Relaxed structures: Cmc21 Rb2S3(010) on I-4 Cu2ZnSnS4(001)

1 cell of Rb2S3(010) on 2 of Cu2ZnSnS4(001), with [001] along [110]; the film is strained by +2.2% and −0.1% in the plane and −0.9% along its normal. The learned potential PET-MAD placed the film on the substrate, for up to three pairs of terminations. DFT then relaxed up to 6 Å on each side of the interface, with the rest of the substrate held and the rest of the film rigid, and the same atoms of each slab alone.

The strained slab of Cmc21 Rb2S3(010) alone (16 Rb and 24 S atoms), relaxed in r2SCAN+rVV10:
40
Lattice="5.3958 5.3958 0 -5.3958 5.3958 0 0 0 32" pbc="T T F"
Rb -0.792 4.343 6.651
Rb -1.757 8.761 6.829
S -0.964 1.137 7.364
S -3.994 4.165 7.375
S -4.341 6.186 7.79
S 1.045 6.17 8.731
S 1.408 4.147 9.164
S -0.975 6.536 9.174
Rb -1.921 3.203 9.788
Rb -0.62 9.912 10.133
Rb -3.363 7.151 11.575
Rb 0.829 5.934 11.949
S -1.283 1.466 12.531
S -3.69 3.8 12.531
S -1.678 3.467 12.978
S -1.677 8.861 13.879
S 1.707 3.799 14.327
S -1.281 6.859 14.324
Rb -4.567 5.935 14.908
Rb 2.034 7.151 15.28
Rb -0.665 4.453 16.712
Rb -1.869 8.632 17.086
S -0.993 1.102 17.668
S -3.981 4.164 17.669
S -4.375 6.165 18.115
S 1.021 6.163 19.016
S 1.417 4.161 19.461
S -0.99 6.497 19.464
Rb -1.869 3.237 20.045
Rb -0.664 9.849 20.417
Rb -3.32 7.201 21.84
Rb 0.776 5.903 22.198
S -1.282 1.441 22.838
S -3.669 3.838 22.838
S -1.657 3.455 23.289
S -1.637 8.871 24.193
S 1.75 3.839 24.622
S -1.277 6.864 24.633
Rb -4.451 6.069 25.161
Rb 1.911 7.032 25.367

The interface (20 Cu, 16 Rb, 64 S, 10 Sn and 10 Zn atoms), relaxed in r2SCAN+rVV10:
120
Lattice="5.3958 5.3958 0 -5.3958 5.3958 0 0 0 60.48" pbc="T T F"
Cu 2.668 2.717 7.099
Zn 0.033 10.752 7.271
S -1.291 3.991 7.659
S 1.276 6.786 7.654
S 1.306 1.464 8.054
S -1.312 9.31 8.05
Sn -2.445 5.202 9.246
Sn 2.458 5.595 9.237
Cu -0.228 2.874 9.272
Cu 0.237 7.917 9.268
S -1.304 1.371 10.643
S 1.247 4.002 10.64
S -1.238 6.794 10.646
S 1.303 9.428 10.639
Zn -2.701 2.701 11.949
Zn 2.698 2.699 11.92
Cu 5.391 5.397 11.932
Cu 0.001 5.392 11.963
S -1.393 4.125 13.239
S 4.003 4.125 13.239
S -4.003 6.666 13.239
S 1.393 6.666 13.239
Sn 0 2.698 14.632
Cu -2.698 5.396 14.632
Cu 2.698 5.396 14.632
Sn 0 8.094 14.632
S -3.968 4.091 16.024
S 1.427 4.091 16.024
S -1.427 6.701 16.024
S 3.968 6.701 16.024
Zn 0 0 17.324
Cu -2.698 2.698 17.324
Cu 2.698 2.698 17.324
Zn 0 5.396 17.324
S 1.305 1.427 18.624
S -1.305 3.968 18.624
S 1.305 6.823 18.624
S -1.305 9.364 18.624
Cu 0 2.698 20.016
Sn -2.698 5.396 20.016
Sn 2.698 5.396 20.016
Cu 0 8.094 20.016
S -1.27 1.393 21.409
S 1.27 4.003 21.409
S -1.27 6.789 21.409
S 1.27 9.399 21.409
Cu 0 0 22.708
Zn -2.698 2.698 22.708
Zn 2.698 2.698 22.708
Cu 0 5.396 22.708
S -1.393 4.125 24.008
S 4.003 4.125 24.008
S -4.003 6.666 24.008
S 1.393 6.666 24.008
Sn 0 2.698 25.401
Cu -2.698 5.396 25.401
Cu 2.698 5.396 25.401
Sn 0 8.094 25.401
S -3.968 4.091 26.793
S 1.427 4.091 26.793
S -1.427 6.701 26.793
S 3.968 6.701 26.793
Cu 2.694 2.696 28.09
Zn 0.002 5.395 28.089
Zn 5.393 5.397 28.1
Cu 2.696 8.091 28.089
S 1.286 1.449 29.395
S -1.296 3.952 29.39
S 1.308 6.824 29.395
S -1.309 9.353 29.391
Sn -2.631 5.46 30.745
Cu -0.007 2.717 30.825
Sn 2.633 5.327 30.785
Cu 0 8.071 30.784
S 1.211 9.518 32.113
S -1.292 1.347 32.178
S -1.338 6.882 32.2
S 1.308 3.93 32.253
Zn 2.596 8.101 33.149
Cu 0.045 5.472 33.226
Rb -3.679 6.441 34.361
Rb 3.496 4.597 34.632
S 2.482 8.094 35.449
S 0.161 5.722 35.454
S 0.442 7.754 35.811
S 0.344 2.456 36.857
S -0.017 0.423 37.214
S 2.375 2.787 37.235
Rb -2.126 4.943 37.756
Rb 2.108 6.053 38.196
Rb -0.619 8.808 39.601
Rb 0.598 2.209 39.975
S -2.664 3.085 40.557
S -0.33 5.492 40.557
S -2.331 5.098 41.004
S 3.067 5.099 41.905
S 5.069 5.495 42.35
S 2.733 3.087 42.353
Rb 0.597 7.604 42.934
Rb -0.619 3.413 43.306
Rb -3.317 6.11 44.738
Rb 3.296 4.907 45.112
S 0.034 5.783 45.694
S 2.368 8.19 45.694
S 0.367 7.796 46.141
S 0.369 2.401 47.042
S 0.035 0.389 47.49
S 2.371 2.797 47.487
Rb -2.101 4.906 48.071
Rb 2.079 6.111 48.443
Rb -0.669 8.851 49.866
Rb 0.629 2.155 50.224
S -2.702 3.106 50.864
S -0.305 5.493 50.864
S -2.319 5.118 51.315
S 3.056 5.138 52.219
S 2.692 3.129 52.648
S 5.063 5.498 52.658
Rb 0.463 7.72 53.187
Rb -0.5 3.29 53.393

The interface (20 Cu, 16 Rb, 64 S, 10 Sn and 10 Zn atoms), relaxed in r2SCAN+rVV10:
120
Lattice="5.3958 5.3958 0 -5.3958 5.3958 0 0 0 60.48" pbc="T T F"
Cu 2.668 2.717 6.633
Zn 0.033 10.752 6.805
S -1.291 3.991 7.193
S 1.276 6.786 7.188
S 1.306 1.464 7.588
S -1.312 9.31 7.584
Cu -0.228 2.874 8.806
Sn -2.445 5.202 8.78
Sn 2.458 5.595 8.771
Cu 0.237 7.917 8.802
S -1.304 1.371 10.177
S 1.247 4.002 10.174
S -1.238 6.794 10.18
S 1.303 9.428 10.173
Zn -2.701 2.701 11.483
Zn 2.698 2.699 11.454
Cu 0.001 5.392 11.497
Cu 5.391 5.397 11.466
S -1.393 4.125 12.773
S 4.003 4.125 12.773
S -4.003 6.666 12.773
S 1.393 6.666 12.773
Sn 0 2.698 14.166
Cu -2.698 5.396 14.166
Cu 2.698 5.396 14.166
Sn 0 8.094 14.166
S -3.968 4.091 15.558
S 1.427 4.091 15.558
S -1.427 6.701 15.558
S 3.968 6.701 15.558
Zn 0 0 16.858
Cu -2.698 2.698 16.858
Cu 2.698 2.698 16.858
Zn 0 5.396 16.858
S 1.305 1.427 18.158
S -1.305 3.968 18.158
S 1.305 6.823 18.158
S -1.305 9.364 18.158
Cu 0 2.698 19.55
Sn -2.698 5.396 19.55
Sn 2.698 5.396 19.55
Cu 0 8.094 19.55
S -1.27 1.393 20.943
S 1.27 4.003 20.943
S -1.27 6.789 20.943
S 1.27 9.399 20.943
Cu 0 0 22.243
Zn -2.698 2.698 22.243
Zn 2.698 2.698 22.243
Cu 0 5.396 22.243
S -1.393 4.125 23.542
S 4.003 4.125 23.542
S -4.003 6.666 23.542
S 1.393 6.666 23.542
Sn 0 2.698 24.935
Cu -2.698 5.396 24.935
Cu 2.698 5.396 24.935
Sn 0 8.094 24.935
S -3.968 4.091 26.327
S 1.427 4.091 26.327
S -1.427 6.701 26.327
S 3.968 6.701 26.327
Cu 2.698 2.702 27.617
Zn 0.019 5.395 27.634
Zn 5.383 5.404 27.63
Cu 2.699 8.089 27.631
S 1.236 1.499 28.908
S -1.265 3.932 28.928
S -1.321 9.362 28.919
S 1.35 6.795 28.954
Sn -2.652 5.483 30.171
Cu 0.008 8.066 30.265
Sn 2.66 5.304 30.393
Cu -0.006 2.732 30.462
S 1.205 9.58 31.535
S -1.399 6.893 31.627
S -1.279 1.32 31.833
S 1.336 3.933 31.91
Zn -2.74 2.841 32.56
Cu -0.086 5.409 32.669
Rb -3.705 6.485 33.917
S 0.104 8.076 34.416
S -0.319 6.089 34.839
S 2.131 8.444 34.818
Rb 2.932 5.121 34.971
Rb -1.002 3.8 37.193
Rb 0.173 7.973 37.56
S 4.701 5.854 37.832
S 2.319 3.453 37.876
S 2.7 5.467 38.311
S -2.713 5.501 39.395
S -3.095 3.487 39.827
S -0.687 5.822 39.831
Rb 0.192 2.563 40.411
Rb -1.013 9.175 40.783
Rb 1.685 6.476 42.216
Rb -2.507 5.26 42.589
S -0.395 0.792 43.172
S 2.013 3.125 43.171
S 0 2.793 43.618
S -0.001 8.186 44.519
S -0.397 6.185 44.964
S 2.011 8.52 44.968
Rb 2.89 5.261 45.548
Rb -3.711 6.477 45.92
Rb -1.012 3.778 47.353
Rb 0.191 7.958 47.726
S 2.303 3.49 48.309
S 4.711 5.823 48.308
S 2.698 5.491 48.755
S -2.691 5.452 49.75
S -3.073 3.446 50.205
S -0.685 5.834 50.212
Rb 0.215 2.545 50.652
Rb -0.995 9.147 50.962
Rb 1.908 6.247 52.317
Rb -2.535 5.295 53.042
S -0.342 0.679 53.298
S 2.074 3.099 53.296
S 0.127 2.623 53.853

The strained slab of Cmc21 Rb2S3(010) alone (16 Rb and 24 S atoms), relaxed in r2SCAN+rVV10:
40
Lattice="5.3958 5.3958 0 -5.3958 5.3958 0 0 0 33.6" pbc="T T F"
S 0.172 8.013 6.999
S -0.361 6.087 7.618
S 2.101 8.497 7.643
Rb 2.829 5.301 7.791
Rb -3.532 6.268 8.489
Rb -0.991 3.771 9.88
Rb 0.186 7.966 10.2
S 2.319 3.448 10.674
S 4.691 5.841 10.666
S 2.684 5.46 11.121
S -2.706 5.488 12.111
S -3.096 3.482 12.555
S -0.689 5.818 12.558
Rb 0.19 2.558 13.139
Rb -1.015 9.17 13.511
Rb 1.684 6.471 14.944
Rb -2.509 5.255 15.317
S -0.396 0.787 15.9
S 2.011 3.121 15.899
S -0.002 2.788 16.346
S -0.003 8.181 17.247
S -0.399 6.18 17.692
S 2.009 8.515 17.695
Rb 2.888 5.256 18.276
Rb -3.713 6.472 18.648
Rb -1.014 3.774 20.081
Rb 0.189 7.953 20.454
S 2.302 3.485 21.037
S 4.709 5.819 21.036
S 2.696 5.486 21.483
S -2.692 5.447 22.477
S -3.075 3.441 22.933
S -0.686 5.829 22.94
Rb 0.213 2.541 23.38
Rb -0.997 9.142 23.69
Rb 1.906 6.242 25.045
Rb -2.537 5.29 25.77
S -0.343 0.674 26.026
S 2.073 3.094 26.023
S 0.126 2.619 26.581
